Relaxed point defects in Pb3Ta2Nb2O13 (Cm)

Each is one defect in a periodic cell, named by the atoms that it adds and removes. Nearby atoms may have rearranged, and its site needn't be the most stable one. Unless it was free, the lattice is the bulk crystal's, which may come from another functional.

Tl in place of one Pb atom (Nb8O52Pb11Ta8Tl, charge -1), loosely relaxed in r2SCAN:
80
Lattice="4.3188 -7.4903 -6.1165 4.3188 7.4903 -6.1165 8.6732 0 6.1414" pbc="T T T"
Ta 8.629 0.003 -12.057
Nb 9.755 -1.882 -9.017
Ta 6.521 -0.007 -8.978
Nb 9.75 1.895 -9.023
O 7.821 -1.39 -8.468
O 10.24 0 -8.492
O 7.826 1.38 -8.499
O 5.964 -0.005 -6.993
O 9.971 2.29 -6.965
O 9.956 -2.283 -6.945
Pb 7.58 -1.862 -6.086
Pb 10.765 0.001 -6.093
Pb 7.571 1.857 -6.073
Pb 4.274 -3.739 -6.047
Ta 10.792 -3.739 -5.925
Ta 4.305 0.003 -5.932
Ta 10.79 3.745 -5.926
O 8.627 0 -5.572
O 5.14 -6.108 -4.763
O 11.624 -2.332 -4.75
O 5.105 -1.418 -4.773
O 5.125 1.408 -4.783
O 5.127 6.109 -4.751
O 9.207 -3.753 -4.714
O 15.704 -0.01 -4.706
O 11.611 2.326 -4.741
O 9.21 3.735 -4.712
O 4.87 -3.759 -3.256
O 4.871 3.762 -3.259
O 7.294 -5.118 -3.188
O 7.284 -2.391 -3.163
O 13.786 -1.368 -3.191
O 11.372 0.001 -3.174
O 7.289 2.383 -3.207
O 13.78 1.358 -3.146
O 7.288 5.107 -3.142
Nb 11.934 -5.612 -2.87
Nb 5.435 -1.862 -2.889
Nb 11.929 -1.862 -2.886
Ta 2.199 -0.004 -2.86
Nb 5.432 1.879 -2.893
Nb 11.931 1.869 -2.883
Nb 11.932 5.621 -2.878
Ta 8.693 -3.747 -2.841
Ta 8.695 3.736 -2.839
O 5.907 0.001 -2.499
O 10.005 -2.367 -2.366
O 3.507 -1.384 -2.362
O 3.513 1.379 -2.394
O 10.008 5.121 -2.36
O 10.002 -5.129 -2.329
O 12.427 -3.736 -2.34
O 10 2.357 -2.334
O 12.426 3.737 -2.344
O 8.14 -3.75 -0.855
O 5.608 -2.395 -0.887
O 1.624 -0.006 -0.895
O 5.626 2.397 -0.902
O 8.14 3.741 -0.855
O 12.134 -6.044 -0.809
O 12.145 -1.428 -0.841
O 12.132 1.435 -0.824
O 12.148 6.052 -0.828
Pb 9.766 -5.598 0.049
Pb 9.747 -1.887 0.063
Pb 3.318 -1.821 0.061
Tl 6.65 0.002 0.112
Pb 3.313 1.815 0.076
Pb 9.762 1.883 0.056
Pb 12.946 3.742 0.086
Pb 9.761 5.595 0.059
O 10.806 -3.75 0.582
O 4.304 -0.003 0.577
O 10.81 3.751 0.58
O 7.318 -2.409 1.398
O 11.384 -0.006 1.408
O 7.305 2.412 1.414
O 9.469 -1.373 2.921
O 7.076 0.001 2.974
O 9.463 1.365 2.964

Tl in place of one Pb atom (Nb8O52Pb11Ta8Tl, charge +1), loosely relaxed in r2SCAN:
80
Lattice="4.3188 -7.4903 -6.1165 4.3188 7.4903 -6.1165 8.6732 0 6.1414" pbc="T T T"
Ta 8.638 0.006 -12.063
Nb 9.764 -1.867 -9.019
Ta 6.536 -0.001 -8.985
Nb 9.774 1.87 -9.022
O 7.841 -1.386 -8.468
O 10.263 0 -8.478
O 7.849 1.382 -8.499
O 5.98 -0.001 -6.983
O 9.992 2.321 -6.967
O 9.975 -2.309 -6.946
Pb 7.584 -1.836 -6.097
Pb 10.757 0.013 -6.055
Pb 7.588 1.85 -6.093
Pb 7.608 5.594 -6.104
Ta 10.811 -3.728 -5.928
Ta 4.313 0.007 -5.932
Ta 10.811 3.75 -5.935
O 8.63 0.007 -5.577
O 5.132 -6.088 -4.764
O 9.226 -3.759 -4.712
O 11.647 -2.378 -4.737
O 5.163 -1.354 -4.705
O 15.715 -0.007 -4.712
O 5.17 1.367 -4.717
O 11.628 2.383 -4.727
O 9.228 3.749 -4.713
O 5.114 6.089 -4.749
O 7.302 -5.106 -3.191
O 4.914 -3.729 -3.162
O 13.798 -1.364 -3.184
O 11.391 0.004 -3.188
O 7.319 2.372 -3.18
O 7.292 5.1 -3.151
O 7.311 -2.38 -3.132
O 13.793 1.362 -3.137
O 4.917 3.724 -3.147
Nb 11.95 -5.624 -2.911
Nb 5.468 -1.892 -2.88
Nb 11.949 -1.861 -2.88
Ta 2.223 -0.006 -2.858
Nb 5.478 1.884 -2.874
Nb 11.943 1.865 -2.888
Ta 8.72 3.754 -2.852
Nb 11.947 5.636 -2.902
Ta 8.724 -3.756 -2.848
O 12.435 -3.758 -2.381
O 10.03 -2.366 -2.357
O 3.55 1.359 -2.36
O 12.434 3.769 -2.391
O 10.025 5.137 -2.376
O 10.023 -5.137 -2.344
O 3.54 -1.37 -2.335
O 10.026 2.369 -2.325
O 6.042 -0.001 -2.131
O 8.159 -3.742 -0.851
O 1.662 -0.007 -0.866
O 8.154 3.737 -0.856
O 12.15 6.084 -0.875
O 12.144 -6.064 -0.848
O 5.596 -2.32 -0.812
O 12.186 -1.436 -0.831
O 12.169 1.451 -0.814
O 5.632 2.304 -0.811
Pb 9.785 -5.605 0.03
Pb 12.932 -3.751 0.041
Pb 9.744 -1.897 0.04
Pb 3.302 1.897 0.015
Pb 9.724 1.89 0.013
Pb 12.918 3.734 0.048
Tl 6.339 -0.007 0.144
Pb 9.774 5.597 0.05
O 10.81 -3.737 0.539
O 10.793 3.724 0.542
O 4.308 0 0.662
O 7.293 -2.218 1.284
O 7.301 2.261 1.314
O 11.407 -0.007 1.416
O 7.049 0.005 2.816
O 9.482 -1.362 2.933
O 9.479 1.359 2.985

Tl in place of one Pb atom (Nb8O52Pb11Ta8Tl, atomic moments summing to 0.8 μB), loosely relaxed in r2SCAN:
80
Lattice="4.3188 -7.4903 -6.1165 4.3188 7.4903 -6.1165 8.6732 0 6.1414" pbc="T T T"
Ta 8.636 0.004 -12.056
Nb 9.757 -1.876 -9.021
Ta 6.523 -0.008 -8.982
Nb 9.751 1.893 -9.025
O 7.824 -1.391 -8.469
O 10.242 0 -8.491
O 7.829 1.38 -8.5
O 5.961 -0.007 -6.992
O 9.972 2.303 -6.968
O 9.957 -2.295 -6.949
Pb 7.58 -1.852 -6.098
Pb 14.079 -1.894 -6.059
Pb 10.758 0.005 -6.093
Pb 7.574 1.849 -6.087
Ta 10.799 -3.732 -5.926
Ta 4.302 0.003 -5.933
Ta 10.798 3.743 -5.928
O 8.624 0.001 -5.581
O 5.134 -6.097 -4.767
O 5.136 1.389 -4.76
O 5.122 6.096 -4.755
O 9.209 -3.762 -4.717
O 11.624 -2.35 -4.745
O 5.12 -1.395 -4.749
O 15.709 -0.011 -4.709
O 11.609 2.346 -4.735
O 9.21 3.743 -4.716
O 7.294 -5.117 -3.191
O 4.885 -3.744 -3.225
O 13.784 -1.368 -3.189
O 11.373 0.001 -3.174
O 7.298 2.379 -3.195
O 4.885 3.746 -3.226
O 7.293 -2.388 -3.147
O 13.78 1.357 -3.145
O 7.289 5.106 -3.144
Nb 11.942 -5.612 -2.878
Nb 5.456 -1.861 -2.888
Nb 11.93 -1.859 -2.884
Ta 2.204 -0.008 -2.861
Nb 5.449 1.878 -2.892
Nb 11.934 1.868 -2.883
Nb 11.936 5.625 -2.881
Ta 8.701 -3.761 -2.847
Ta 8.701 3.745 -2.847
O 12.427 -3.745 -2.356
O 10.009 -2.372 -2.363
O 5.947 0.002 -2.371
O 3.522 1.375 -2.378
O 12.427 3.747 -2.36
O 10.012 5.129 -2.365
O 10.008 -5.137 -2.334
O 3.518 -1.382 -2.349
O 10.005 2.363 -2.331
O 8.142 -3.751 -0.856
O 5.6 -2.361 -0.854
O 1.648 -0.007 -0.879
O 5.622 2.359 -0.867
O 8.141 3.738 -0.857
O 12.134 -6.055 -0.824
O 12.15 -1.435 -0.835
O 12.135 1.44 -0.819
O 12.146 6.063 -0.843
Pb 9.768 -5.602 0.045
Pb 3.318 -1.868 0.012
Pb 9.738 -1.897 0.043
Pb 3.313 1.867 0.022
Pb 9.747 1.89 0.028
Pb 12.937 -3.734 0.084
Pb 12.932 3.731 0.084
Tl 6.449 0.005 0.175
O 10.799 -3.738 0.563
O 4.326 0.002 0.6
O 10.795 3.735 0.566
O 7.307 -2.342 1.358
O 11.381 -0.008 1.406
O 7.299 2.349 1.374
O 9.473 -1.371 2.93
O 7.068 0.002 2.909
O 9.468 1.361 2.975
